Relaxed point defects in Ba2LaBiO6 (P21/c)

Each is one defect in a periodic cell, named by the atoms that it adds and removes. Nearby atoms may have rearranged, and its site needn't be the most stable one. Unless it was free, the lattice is the bulk crystal's, which may come from another functional.

One interstitial La atom (Ba16Bi8La9O48, charge +2, atomic moments summing to 0.9 μB), loosely relaxed in r2SCAN:
81
Lattice="-6.2058 6.2196 8.7636 6.2058 6.2196 -8.7636 -6.2759 6.2196 -8.8061" pbc="T T T"
O -0.489 12.386 -15.25
O 1.214 10.696 -13.471
La -3.149 9.368 -13.186
Bi -0.049 12.378 -13.178
La -3.169 15.506 -13.157
La 3.03 9.319 -13.113
O -1.691 11.145 -12.798
O 2.614 9.075 -10.861
O -3.551 9.353 -10.851
Ba -0.117 9.496 -10.872
Ba -3.153 12.492 -10.935
O -3.64 15.237 -10.828
O -1.925 11.059 -8.951
O -1.574 8.081 -8.926
La -0.087 6.245 -8.77
Bi 3.049 9.289 -8.789
Bi -3.229 9.374 -8.791
Bi -3.186 15.501 -8.797
O -5.061 10.555 -8.668
O -4.466 7.668 -8.49
O 1.405 10.581 -8.527
O -4.841 16.762 -8.52
O 1.737 7.682 -8.39
O -4.392 13.716 -8.275
O -3.099 9.701 -6.708
O -6.824 12.421 -6.655
Ba -3.198 6.022 -6.627
Ba 3.023 6.103 -6.606
Ba -6.411 8.839 -6.632
Ba -0.007 9.253 -6.565
La -4.695 11.649 -6.606
Ba -2.168 13.108 -6.594
Ba -6.258 15.362 -6.599
O -0.494 6.151 -6.485
O -4.381 13.493 -4.997
O 1.52 7.593 -4.813
O 1.326 4.628 -4.691
O -4.575 7.419 -4.728
O -5.24 10.49 -4.718
O 1.26 10.684 -4.566
Bi -0.041 6.226 -4.442
La -3.164 9.324 -4.397
O -1.627 11.204 -4.334
O -7.516 7.848 -4.169
O -1.381 7.852 -4.174
Bi -6.43 12.463 -4.222
O -1.634 4.861 -4.067
O -7.471 14.3 -4.013
O -8.106 11.18 -3.884
O -5.802 6.113 -2.361
O 0.416 6.228 -2.399
Ba -3.141 6.399 -2.331
Ba -0.044 9.467 -2.317
Ba -0.049 3.198 -2.21
Ba -6.315 9.465 -2.211
O -5.742 12.367 -2.232
Ba -3.067 12.51 -2.217
O -3.557 9.425 -2.133
Ba -9.436 12.637 -2.114
O -1.941 4.746 -0.49
O -1.491 8.134 -0.456
O -8.116 10.938 -0.384
O -1.503 1.763 -0.255
La -0.242 6.288 -0.253
O -1.868 11.024 -0.296
O -7.688 8.003 -0.22
La -6.117 6.217 -0.119
Bi -3.141 9.378 -0.052
La -0.023 12.365 0.009
O -4.353 7.676 0.104
O -4.761 10.689 0.303
O -2.762 9.332 2.037
O -8.89 9.485 2.047
O -2.738 3.222 2.06
Ba -3.232 6.067 2.177
Ba -6.064 9.425 2.197
O -5.989 6.339 2.283
Bi -6.076 6.211 4.416
O -4.403 7.462 4.358
O -7.385 7.907 4.475
O -5.905 6.124 6.491

One interstitial Bi atom (Ba16Bi9La8O48, charge +5), loosely relaxed in r2SCAN:
81
Lattice="-6.2058 6.2196 8.7636 6.2058 6.2196 -8.7636 -6.2759 6.2196 -8.8061" pbc="T T T"
O -0.443 12.307 -15.24
O 1.305 10.743 -13.399
La -3.145 9.358 -13.157
Bi -0.028 12.388 -13.175
La 3.072 9.309 -13.132
La -3.172 15.498 -13.117
O -1.603 11.05 -12.819
Ba -3.164 12.468 -11.034
O 2.681 9.029 -10.899
Ba -0.072 9.527 -10.886
O -3.624 9.306 -10.777
O -3.671 15.128 -10.756
O -1.914 11.045 -9.107
La -0.068 6.282 -8.803
Bi 3.045 9.279 -8.807
La -6.236 18.611 -8.767
O -1.557 8.151 -8.688
Bi -3.205 9.431 -8.745
O 1.41 10.589 -8.659
O -4.847 16.684 -8.571
O 1.74 7.677 -8.436
O -5.204 10.505 -8.416
O -4.402 7.762 -8.282
O -4.43 13.265 -8.074
O -3.124 10.385 -6.698
Bi -4.82 11.707 -6.72
Ba 3.024 6.102 -6.614
Ba -6.533 8.825 -6.616
Ba -2.134 13.004 -6.572
Ba -6.34 15.51 -6.602
Ba -3.12 6.048 -6.532
O -0.387 6.003 -6.525
Ba 0.169 9.293 -6.55
O -6.808 12.384 -6.5
O -4.506 13.201 -5.117
O -5.336 10.616 -4.954
O 1.526 7.589 -4.799
O -4.616 7.537 -4.717
O 1.355 4.621 -4.587
Bi -0.036 6.215 -4.472
O -1.437 7.827 -4.371
La -3.125 9.39 -4.443
O 1.328 10.711 -4.376
Bi -6.421 12.418 -4.266
O -7.572 7.8 -4.178
O -1.561 11.174 -4.203
O -1.641 4.842 -4.1
O -7.343 14.234 -4.12
O -8.045 11.214 -3.941
O -5.829 6.19 -2.357
O 0.344 6.305 -2.412
Ba -3.178 6.393 -2.376
O -5.699 12.323 -2.36
Ba -0.083 9.467 -2.302
Ba -0.095 3.154 -2.239
Ba -6.225 9.371 -2.177
O -3.464 9.457 -2.187
Ba -2.992 12.483 -2.127
Ba -9.461 12.648 -2.145
O -1.94 4.724 -0.485
O -8.092 10.999 -0.454
O -1.516 8.124 -0.37
La -0.316 6.276 -0.306
O -1.506 1.741 -0.185
O -7.692 8.024 -0.187
O -1.786 10.999 -0.221
La -6.126 6.211 -0.117
Bi -9.294 9.374 -0.053
Bi -3.145 9.403 -0.057
O -4.418 7.741 0.049
O -4.753 10.729 0.197
O -8.964 9.443 2.023
O -2.887 3.257 2.075
Ba -3.248 6.106 2.142
O -2.857 9.349 2.055
Ba -6.014 9.43 2.194
O -5.956 6.141 2.305
O -4.382 7.466 4.316
Bi -6.05 6.212 4.45
O -7.373 7.898 4.43
O -5.9 6.281 6.535

One interstitial Bi atom (Ba16Bi9La8O48, charge +3), loosely relaxed in r2SCAN:
81
Lattice="-6.2058 6.2196 8.7636 6.2058 6.2196 -8.7636 -6.2759 6.2196 -8.8061" pbc="T T T"
O -0.478 12.363 -15.243
O 1.237 10.735 -13.441
La -3.153 9.372 -13.185
Bi -0.052 12.393 -13.169
La -3.182 15.535 -13.166
O -1.649 11.096 -12.79
Ba -3.129 12.527 -10.977
O 2.669 9.135 -10.88
Ba -0.07 9.498 -10.944
O -3.595 15.316 -10.859
O -3.619 9.422 -10.848
O -1.537 8.082 -9.064
O -1.996 11.072 -8.916
La -0.077 6.255 -8.806
Bi -3.199 9.327 -8.814
Bi 3.048 9.32 -8.799
Bi -3.183 15.56 -8.82
O -4.434 7.633 -8.581
O 1.399 10.606 -8.588
O -4.848 16.803 -8.575
O 1.736 7.699 -8.46
O -5.134 10.451 -8.45
O -4.416 13.806 -8.341
O -3.066 9.479 -6.718
Bi -4.539 11.518 -6.657
Ba -3.188 6.1 -6.62
Ba 3.012 6.126 -6.626
Ba -6.498 8.844 -6.626
Ba 0.021 9.289 -6.563
Ba -2.218 13.266 -6.576
Ba -6.248 15.445 -6.618
O -0.463 6.185 -6.496
O -6.594 12.335 -6.521
O -4.548 13.488 -4.856
O 1.534 7.601 -4.794
O -5.265 10.581 -4.84
O 1.341 4.647 -4.705
O -4.616 7.482 -4.694
O 1.263 10.709 -4.499
La -3.156 3.16 -4.356
Bi -0.03 6.241 -4.431
La -3.129 9.328 -4.388
O -1.653 11.22 -4.313
Bi -6.355 12.467 -4.311
O -7.566 7.829 -4.171
O -1.625 4.885 -4.058
O -1.368 7.861 -4.144
O -7.993 11.226 -4.055
O -7.443 14.204 -4.146
O 0.431 6.202 -2.372
O -5.844 6.15 -2.346
Ba -3.155 6.388 -2.278
Ba -0.026 9.476 -2.271
O -5.766 12.296 -2.346
Ba -0.083 3.192 -2.222
Ba -6.313 9.42 -2.188
Ba -3.058 12.531 -2.196
Ba -9.445 12.59 -2.185
O -3.549 9.383 -2.134
O -1.91 4.781 -0.416
O -1.516 8.075 -0.371
O -8.101 10.976 -0.426
O -1.829 10.981 -0.32
O -1.521 1.774 -0.231
La -0.163 6.304 -0.208
O -7.691 8.048 -0.21
La -6.165 6.216 -0.102
Bi -3.146 9.377 -0.047
La -0.02 12.392 0.002
O -4.406 7.709 0.146
O -4.742 10.722 0.265
O -2.784 9.362 2.045
O -8.942 9.575 2.036
O -2.822 3.243 2.059
Ba -3.218 6.115 2.155
Ba -6.065 9.47 2.171
O -6.034 6.235 2.282
O -4.424 7.481 4.296
Bi -6.099 6.224 4.411
O -7.402 7.931 4.475
O -5.936 6.178 6.483

One interstitial Bi atom (Ba16Bi9La8O48, charge +4, atomic moments summing to 0.9 μB), loosely relaxed in r2SCAN:
81
Lattice="-6.2058 6.2196 8.7636 6.2058 6.2196 -8.7636 -6.2759 6.2196 -8.8061" pbc="T T T"
O -0.466 12.349 -15.249
O 1.279 10.746 -13.435
La -3.15 9.37 -13.18
Bi -0.035 12.4 -13.185
La 3.058 9.332 -13.121
La -3.17 15.507 -13.145
O -1.623 11.081 -12.815
Ba -3.157 12.491 -11.017
O 2.66 9.072 -10.887
Ba -0.087 9.514 -10.901
O -3.62 9.347 -10.822
O -3.637 15.199 -10.799
O -1.923 11.056 -9.082
O -1.56 8.111 -8.873
La -0.086 6.264 -8.803
Bi 3.046 9.292 -8.803
Bi -3.202 9.405 -8.782
Bi -3.159 15.511 -8.788
La -6.261 18.61 -8.783
O 1.407 10.59 -8.607
O -5.142 10.552 -8.498
O -4.843 16.727 -8.546
O -4.427 7.726 -8.395
O 1.735 7.681 -8.446
O -4.434 13.605 -8.218
O -3.07 10.019 -6.726
Bi -4.722 11.726 -6.727
Ba -3.164 6.029 -6.585
Ba 3.019 6.121 -6.622
Ba -6.472 8.861 -6.635
Ba 0.09 9.284 -6.561
Ba -2.128 13.063 -6.551
Ba -6.305 15.479 -6.602
O -0.443 6.109 -6.514
O -6.753 12.404 -6.527
O -4.54 13.369 -5.003
O -5.29 10.652 -4.914
O 1.523 7.599 -4.795
O 1.342 4.635 -4.655
O -4.607 7.519 -4.742
Bi -0.041 6.232 -4.46
O 1.307 10.702 -4.457
La -3.141 9.38 -4.426
O -1.411 7.856 -4.257
Bi -6.4 12.443 -4.292
O -7.552 7.828 -4.178
O -1.589 11.201 -4.237
O -1.643 4.866 -4.093
O -7.391 14.231 -4.126
O -8.033 11.226 -3.993
O -5.814 6.185 -2.369
O 0.377 6.244 -2.401
Ba -3.162 6.409 -2.357
Ba -0.061 9.482 -2.307
O -5.755 12.336 -2.349
Ba -0.083 3.187 -2.229
Ba -6.29 9.399 -2.176
O -3.54 9.462 -2.169
Ba -3.036 12.506 -2.153
Ba -9.428 12.626 -2.131
O -1.938 4.753 -0.461
O -1.54 8.114 -0.436
O -8.103 10.938 -0.398
La -0.283 6.305 -0.284
O -1.813 11.003 -0.272
O -1.504 1.761 -0.223
O -7.694 8.004 -0.188
La -6.133 6.209 -0.126
Bi -3.155 9.403 -0.063
O -4.424 7.743 0.092
O -4.752 10.739 0.238
O -2.811 9.354 2.038
O -2.829 3.233 2.065
Ba -3.241 6.097 2.144
O -8.936 9.457 2.051
Ba -6.042 9.444 2.172
O -5.973 6.19 2.296
O -4.388 7.472 4.317
Bi -6.052 6.215 4.442
O -7.376 7.907 4.462
O -5.874 6.214 6.518

One interstitial Bi atom (Ba16Bi9La8O48, charge +2, atomic moments summing to 0.9 μB), loosely relaxed in r2SCAN:
81
Lattice="-6.2058 6.2196 8.7636 6.2058 6.2196 -8.7636 -6.2759 6.2196 -8.8061" pbc="T T T"
O -0.484 12.357 -15.254
O 1.204 10.704 -13.446
La -3.166 9.39 -13.173
Bi -0.05 12.392 -13.182
La -3.18 15.538 -13.172
La 3.038 9.355 -13.137
O -1.683 11.145 -12.794
Ba -3.119 12.539 -10.962
O 2.646 9.116 -10.883
Ba -0.096 9.54 -10.9
O -3.623 15.307 -10.864
O -3.644 9.455 -10.828
O -1.562 8.071 -9.089
O -1.946 11.071 -8.94
La -0.076 6.263 -8.788
Bi 3.05 9.321 -8.806
Bi -3.204 9.356 -8.787
Bi -3.182 15.568 -8.834
O -4.459 7.654 -8.56
O 1.421 10.629 -8.581
O -4.837 16.819 -8.558
O 1.73 7.72 -8.417
O -5.092 10.474 -8.426
O -4.417 13.83 -8.37
Ba -6.478 8.835 -6.66
O -2.928 9.428 -6.715
Ba -3.194 6.099 -6.641
Ba 3.015 6.118 -6.615
Ba 0.001 9.286 -6.574
O -6.658 12.339 -6.618
Ba -2.237 13.206 -6.633
Ba -6.231 15.413 -6.625
O -0.496 6.218 -6.488
Bi -4.652 11.585 -6.542
O -4.446 13.525 -4.953
O -5.286 10.446 -4.871
O 1.323 4.643 -4.754
O 1.534 7.594 -4.795
O -4.583 7.433 -4.711
O 1.244 10.699 -4.526
Bi -0.035 6.237 -4.437
La -3.138 9.323 -4.411
O -1.648 11.211 -4.308
O -7.546 7.844 -4.183
Bi -6.417 12.505 -4.202
O -1.631 4.88 -4.064
O -1.364 7.856 -4.099
O -7.512 14.289 -3.973
O -8.091 11.202 -3.934
O -5.832 6.157 -2.357
O 0.462 6.154 -2.395
Ba -3.142 6.392 -2.292
Ba -0.04 9.486 -2.283
Ba -0.084 3.191 -2.226
Ba -6.315 9.447 -2.22
O -5.679 12.257 -2.245
Ba -3.036 12.527 -2.212
Ba -9.458 12.643 -2.152
O -3.557 9.385 -2.13
O -1.894 4.759 -0.467
O -1.517 8.056 -0.408
O -8.102 10.983 -0.429
O -1.534 1.758 -0.256
O -1.817 10.973 -0.331
La -0.139 6.286 -0.231
O -7.688 8.054 -0.248
La -6.147 6.233 -0.113
Bi -3.134 9.372 -0.044
La -0.019 12.389 -0.003
O -4.401 7.716 0.166
O -4.715 10.725 0.329
O -2.79 3.264 2.046
O -2.729 9.328 2.046
O -8.915 9.564 2.02
Ba -3.207 6.111 2.154
Ba -6.069 9.43 2.172
O -6.034 6.246 2.272
O -4.433 7.487 4.289
Bi -6.104 6.223 4.399
O -7.398 7.929 4.45
O -5.94 6.186 6.475

O in place of one Ba atom (Ba15Bi8La8O49, charge -2), loosely relaxed in r2SCAN:
80
Lattice="-6.2058 6.2196 8.7636 6.2058 6.2196 -8.7636 -6.2759 6.2196 -8.8061" pbc="T T T"
O -0.49 12.527 -15.269
O 1.326 10.821 -13.557
La -3.182 9.413 -13.109
O -1.5 10.955 -13.006
O -4.244 14.412 -11.15
Ba -0.069 9.434 -10.995
O -3.645 9.122 -10.847
O 2.709 9.34 -10.843
O -3.637 15.728 -10.741
O -1.594 7.894 -9.178
O -1.66 10.759 -8.99
La -0.11 12.443 -8.879
La -6.046 12.523 -8.924
Bi -3.15 9.294 -8.803
O 1.746 7.716 -8.563
O 1.535 10.723 -8.462
O -4.521 7.717 -8.448
O -4.705 10.673 -8.41
O -4.735 16.894 -8.332
O -4.411 14.018 -8.117
Ba 3.065 6.067 -6.675
Ba 0.014 9.239 -6.652
O -2.718 9.298 -6.718
Ba -3.178 6.127 -6.584
Ba -6.274 9.238 -6.607
Ba -3.158 12.236 -6.553
O -0.51 6.208 -6.535
O -6.651 12.51 -6.53
O -0.42 12.481 -6.488
Ba -6.297 15.442 -6.517
O 1.515 7.507 -5.077
O 1.248 4.544 -4.755
O -4.934 10.785 -4.767
O -4.601 7.527 -4.733
O 1.293 10.745 -4.681
O -4.645 13.753 -4.668
Bi -0.027 6.209 -4.46
La -3.12 3.111 -4.405
Bi -6.231 6.211 -4.425
La -3.143 9.288 -4.425
Bi -6.279 12.402 -4.444
La 3.054 9.101 -4.328
O -1.695 4.918 -4.165
O -7.419 7.932 -4.198
O -1.294 7.891 -4.15
O -7.889 11.039 -4.151
O -1.669 11.14 -4.119
O -7.594 14.037 -4.086
O 0.131 6.033 -2.377
O -5.731 6.105 -2.371
O -5.819 12.284 -2.372
Ba -9.341 12.539 -2.302
Ba -0.058 3.248 -2.2
Ba -2.986 6.28 -2.153
Ba -6.278 9.428 -2.248
Ba -0.197 9.531 -2.244
Ba -3.095 12.573 -2.197
O -3.487 9.228 -2.089
O -8.107 10.984 -0.452
O -1.525 1.735 -0.34
O -1.448 7.998 -0.287
O -1.83 10.961 -0.301
O -1.688 4.715 -0.238
O -7.637 8.14 -0.219
Bi -3.093 3.125 0.001
Bi -3.114 9.287 0
La -12.453 12.424 -0.026
La -6.267 12.405 -0.044
Bi -9.311 9.346 0.137
O -4.409 7.642 0.282
O -4.739 10.628 0.255
O -2.726 3.105 2.083
O -2.752 9.383 2.084
O -8.741 9.54 2.124
Ba -3.099 6.056 2.173
Ba -6.108 9.151 2.179
O -4.561 7.523 4.066
Bi -6.193 6.203 4.351
O -7.496 7.847 4.691
O -5.817 6.11 6.445

O in place of one Ba atom (Ba15Bi8La8O49, charge -4), loosely relaxed in r2SCAN:
80
Lattice="-6.2058 6.2196 8.7636 6.2058 6.2196 -8.7636 -6.2759 6.2196 -8.8061" pbc="T T T"
O -0.461 12.593 -15.251
O 1.29 10.798 -13.545
La -3.171 9.423 -13.139
O -1.525 10.995 -13.028
Ba -0.049 9.438 -10.981
O -3.535 9.153 -10.857
O 2.807 9.446 -10.813
La -6.007 12.504 -9.171
O -1.571 7.92 -9.133
O -1.625 10.784 -8.959
La -6.232 6.187 -8.752
Bi -3.121 9.324 -8.792
La -0.023 6.215 -8.71
O 1.755 7.752 -8.658
O -4.568 7.791 -8.52
O -4.667 10.715 -8.426
O 1.527 10.728 -8.433
O -4.421 14.011 -8.348
O -4.759 16.896 -8.34
Ba 3.113 6.071 -6.719
Ba 0.012 9.241 -6.651
O -2.735 9.302 -6.7
Ba -3.1 6.141 -6.574
Ba -6.329 9.312 -6.571
Ba -3.219 12.328 -6.584
Ba -6.206 15.377 -6.552
O -0.461 6.32 -6.481
O -0.465 12.52 -6.471
O -6.542 12.562 -6.547
O 1.556 7.539 -5.365
O 1.298 4.603 -4.752
O -4.602 7.54 -4.688
O -4.894 10.818 -4.741
O 1.271 10.734 -4.648
O -4.605 13.781 -4.602
O -1.798 5.072 -4.472
La -3.057 3.197 -4.403
Bi -6.225 6.217 -4.407
La -3.113 9.293 -4.386
Bi -6.255 12.429 -4.45
Bi 0.097 6.315 -4.28
La 2.906 8.9 -4.155
O -7.854 11.051 -4.221
O -7.437 7.923 -4.135
O -1.281 7.953 -4.07
O -1.671 11.181 -4.069
O -7.571 14.062 -4.106
O 1.249 7.444 -2.788
O -5.739 6.04 -2.352
O -5.861 12.308 -2.351
O -0.38 5.437 -2.349
Ba -6.313 9.498 -2.272
Ba -9.261 12.48 -2.274
Ba -2.958 6.211 -2.193
Ba -0.053 9.588 -2.19
Ba -3.114 12.6 -2.192
Ba 0.051 2.975 -2.096
O -3.582 9.245 -2.066
O -9.686 9.753 -2.022
O -1.435 7.987 -0.377
O -1.552 1.693 -0.276
O -7.576 8.194 -0.267
O -1.83 10.966 -0.332
O -8.059 11.062 -0.192
La -6.276 6.256 -0.086
O -1.68 4.718 0.018
Bi -3.093 9.273 -0.006
Bi -9.318 9.372 0.004
Bi -3.076 3.147 0.066
O -4.708 10.629 0.306
O -4.368 7.634 0.358
O -8.88 9.342 2.07
O -2.645 9.384 2.062
O -2.749 3.084 2.156
Ba -3.017 5.985 2.227
Ba -6.189 9.248 2.202
O -4.564 7.542 4.061
Bi -6.19 6.214 4.353
O -7.482 7.875 4.697
O -5.781 6.212 6.454

O in place of one Ba atom (Ba15Bi8La8O49, charge -1, atomic moments summing to 0.9 μB), loosely relaxed in r2SCAN:
80
Lattice="-6.2058 6.2196 8.7636 6.2058 6.2196 -8.7636 -6.2759 6.2196 -8.8061" pbc="T T T"
O -0.484 12.492 -15.278
O 1.358 10.862 -13.555
La -3.179 9.43 -13.104
O -1.477 10.937 -12.993
O -3.899 14.033 -11.059
Ba -0.078 9.41 -10.99
O 2.678 9.34 -10.856
O -3.644 9.129 -10.848
O -3.661 15.34 -10.754
O -1.638 7.854 -9.139
O -1.645 10.735 -8.986
La -0.112 12.437 -8.868
La -6.075 12.518 -8.872
Bi -3.159 9.301 -8.806
La -6.266 18.641 -8.809
O 1.707 7.742 -8.56
O -4.558 7.743 -8.457
O 1.563 10.75 -8.474
O -4.707 16.896 -8.456
O -4.705 10.692 -8.426
O -4.418 14.048 -8.061
Ba 3.061 6.095 -6.686
O -2.749 9.309 -6.723
Ba -0.013 9.276 -6.668
Ba -3.203 6.199 -6.58
Ba -6.261 9.251 -6.63
O -0.522 6.143 -6.525
Ba -3.143 12.239 -6.536
O -0.4 12.446 -6.473
O -6.671 12.509 -6.519
Ba -6.316 15.473 -6.516
O 1.479 7.58 -5.086
O -4.942 10.809 -4.766
O 1.271 4.595 -4.712
O -4.653 7.571 -4.741
O -4.662 13.78 -4.668
O 1.308 10.74 -4.641
Bi -0.028 6.237 -4.46
La -3.117 3.129 -4.395
Bi -6.245 6.213 -4.429
La 3.074 9.145 -4.436
La -3.172 9.309 -4.43
Bi -6.288 12.413 -4.435
O -7.476 7.912 -4.217
O -1.352 7.879 -4.226
O -7.899 11.031 -4.153
O -1.654 11.113 -4.094
O -7.611 14.039 -4.096
O -1.607 4.894 -3.99
O -5.752 6.154 -2.371
O 0.247 6.358 -2.373
O -5.837 12.304 -2.366
Ba -6.269 9.409 -2.269
Ba -0.248 9.448 -2.273
Ba -9.338 12.574 -2.32
Ba -0.07 3.256 -2.197
Ba -3.116 12.561 -2.2
Ba -3.032 6.287 -2.132
O -3.465 9.217 -2.093
O -8.109 10.899 -0.608
O -1.554 1.717 -0.364
O -1.664 4.698 -0.284
O -1.461 7.993 -0.256
O -1.808 10.936 -0.337
O -7.653 8.116 -0.154
Bi -3.1 3.126 -0.028
Bi -3.117 9.298 0
La -6.285 12.388 -0.047
Bi -9.284 9.355 0.21
O -4.73 10.65 0.24
O -4.427 7.667 0.277
O -2.705 3.117 2.05
O -2.778 9.403 2.086
Ba -3.116 6.097 2.166
Ba -6.065 9.16 2.211
O -8.69 9.679 2.152
O -4.577 7.534 4.082
Bi -6.198 6.196 4.368
O -7.513 7.835 4.687
O -5.802 6.081 6.446

O in place of one Ba atom (Ba15Bi8La8O49, charge -3, atomic moments summing to 0.9 μB), loosely relaxed in r2SCAN:
80
Lattice="-6.2058 6.2196 8.7636 6.2058 6.2196 -8.7636 -6.2759 6.2196 -8.8061" pbc="T T T"
O -0.474 12.566 -15.254
O 1.332 10.826 -13.553
La -3.164 9.42 -13.127
La -3.245 15.286 -13.056
O -1.481 10.961 -13.02
Ba -0.065 9.455 -10.982
O -3.567 9.148 -10.847
O 2.771 9.434 -10.822
O -1.559 7.929 -9.147
O -1.642 10.787 -8.946
La -6.1 12.466 -8.95
La -0.08 12.47 -8.854
La -6.242 6.201 -8.766
Bi -3.126 9.314 -8.787
La -0.023 6.221 -8.746
O 1.781 7.73 -8.619
O -4.526 7.746 -8.492
O -4.691 10.678 -8.396
O 1.515 10.716 -8.426
O -4.454 14.01 -8.361
O -4.766 16.897 -8.372
Ba 3.079 6.088 -6.672
O -2.729 9.295 -6.695
Ba -3.114 6.114 -6.586
Ba -6.279 9.25 -6.572
Ba 0.004 9.27 -6.646
Ba -3.191 12.334 -6.597
O -0.448 6.321 -6.496
O -0.451 12.508 -6.468
O -6.595 12.563 -6.526
Ba -6.22 15.434 -6.54
O 1.549 7.627 -5.253
O 1.311 4.618 -4.765
O -4.9 10.817 -4.76
O -4.58 7.529 -4.704
O 1.313 10.777 -4.666
O -4.628 13.774 -4.623
La -3.087 3.156 -4.405
O -1.7 4.97 -4.417
Bi -6.215 6.218 -4.412
Bi 0.058 6.278 -4.374
La -3.109 9.297 -4.391
Bi -6.262 12.417 -4.435
O -7.407 7.94 -4.168
O -7.871 11.046 -4.211
O -1.292 7.9 -4.061
O -1.632 11.14 -4.065
O -7.585 14.04 -4.086
O 1.28 7.253 -2.868
O -5.735 6.073 -2.356
O -5.848 12.279 -2.351
O -0.278 5.635 -2.301
Ba 0.024 3.067 -2.152
Ba -2.958 6.25 -2.191
Ba -6.29 9.467 -2.242
Ba -0.039 9.543 -2.188
Ba -9.285 12.483 -2.243
Ba -3.099 12.579 -2.195
O -3.568 9.248 -2.068
O -9.715 9.685 -2.046
O -1.444 8.005 -0.352
O -1.523 1.742 -0.314
O -1.829 10.974 -0.332
O -7.593 8.179 -0.247
O -8.061 11.049 -0.205
Bi -3.084 3.148 0.046
O -1.728 4.747 -0.05
Bi -3.098 9.288 0
Bi -9.331 9.363 -0.003
O -4.387 7.651 0.338
O -4.712 10.641 0.305
O -2.706 3.106 2.13
O -8.904 9.342 2.068
O -2.664 9.393 2.072
Ba -3.073 6.028 2.208
Ba -6.201 9.243 2.192
O -4.593 7.581 4.066
Bi -6.189 6.22 4.36
O -7.511 7.849 4.707
O -5.783 6.199 6.454

O in place of one Ba atom (Ba15Bi8La8O49, charge +1, atomic moments summing to 0.9 μB), loosely relaxed in r2SCAN:
80
Lattice="-6.2058 6.2196 8.7636 6.2058 6.2196 -8.7636 -6.2759 6.2196 -8.8061" pbc="T T T"
La -0.093 12.442 -17.465
O -0.795 12.838 -15.076
Bi 0.049 12.33 -13.218
La -3.171 9.453 -13.079
O -1.207 10.697 -13.065
O -1.899 13.717 -11.967
O -3.018 13.489 -11.23
Ba -0.054 9.237 -10.945
O 2.728 9.388 -10.905
O -3.588 14.68 -10.874
O -3.633 9.122 -10.826
O -1.727 7.771 -9.054
O -1.561 10.654 -8.958
O -4.747 16.805 -8.98
La -0.082 12.421 -8.929
La -6.065 12.493 -8.88
Bi -3.167 9.309 -8.795
O 1.599 7.852 -8.61
O -4.626 7.783 -8.42
O -4.627 10.76 -8.421
O -4.418 14.064 -8.073
Ba 2.858 6.189 -6.724
Ba -2.96 6.358 -6.674
O -2.781 9.296 -6.705
Ba -0.045 9.385 -6.678
Ba -6.271 9.45 -6.672
Ba -3.061 12.309 -6.554
Ba -6.378 15.394 -6.596
O -0.297 6.13 -6.536
O -0.225 12.321 -6.494
O -6.693 12.475 -6.526
O -4.643 4.96 -5.204
O 1.317 7.853 -4.823
O -4.706 11.061 -4.752
O 1.484 4.805 -4.699
O -4.904 14.056 -4.677
La -3.166 3.194 -4.472
O -5.292 8.015 -4.453
La 3.067 9.341 -4.514
Bi -0.02 6.243 -4.417
La -3.208 9.299 -4.422
Bi -6.279 12.442 -4.45
Bi -0.034 12.449 -4.391
O -1.688 7.568 -4.344
O -1.609 13.866 -4.316
O -7.639 10.794 -4.182
O -1.454 10.888 -4.165
O -7.833 13.835 -4.121
O -1.384 4.657 -4.042
O -5.628 5.904 -2.447
O -5.809 12.385 -2.382
O 0.117 6.497 -2.346
Ba -9.485 12.55 -2.286
Ba -0.088 3.073 -2.228
Ba -0.173 9.368 -2.243
Ba -6.144 9.458 -2.169
Ba -3.044 12.491 -2.234
Ba -2.91 6.222 -2.075
O -3.311 9.325 -2.094
O -8.084 10.848 -0.714
O -1.648 1.64 -0.336
O -1.567 4.607 -0.268
O -1.488 7.954 -0.161
Bi -3.107 3.142 -0.058
O -7.654 8.08 -0.061
O -1.756 10.924 -0.149
La -6.285 12.406 -0.093
Bi -3.105 9.31 0.01
O -4.474 7.716 0.136
Bi -9.286 9.348 0.131
O -4.71 10.687 0.16
O -4.549 4.625 0.281
O -2.763 3.103 2.046
O -8.75 9.835 2.045
Ba -3.164 6.296 2.144
O -2.89 9.303 2.111
Ba -6.094 9.288 2.227
O -4.796 7.751 4.162
O -4.655 4.774 4.374
O -6.054 6.323 6.49
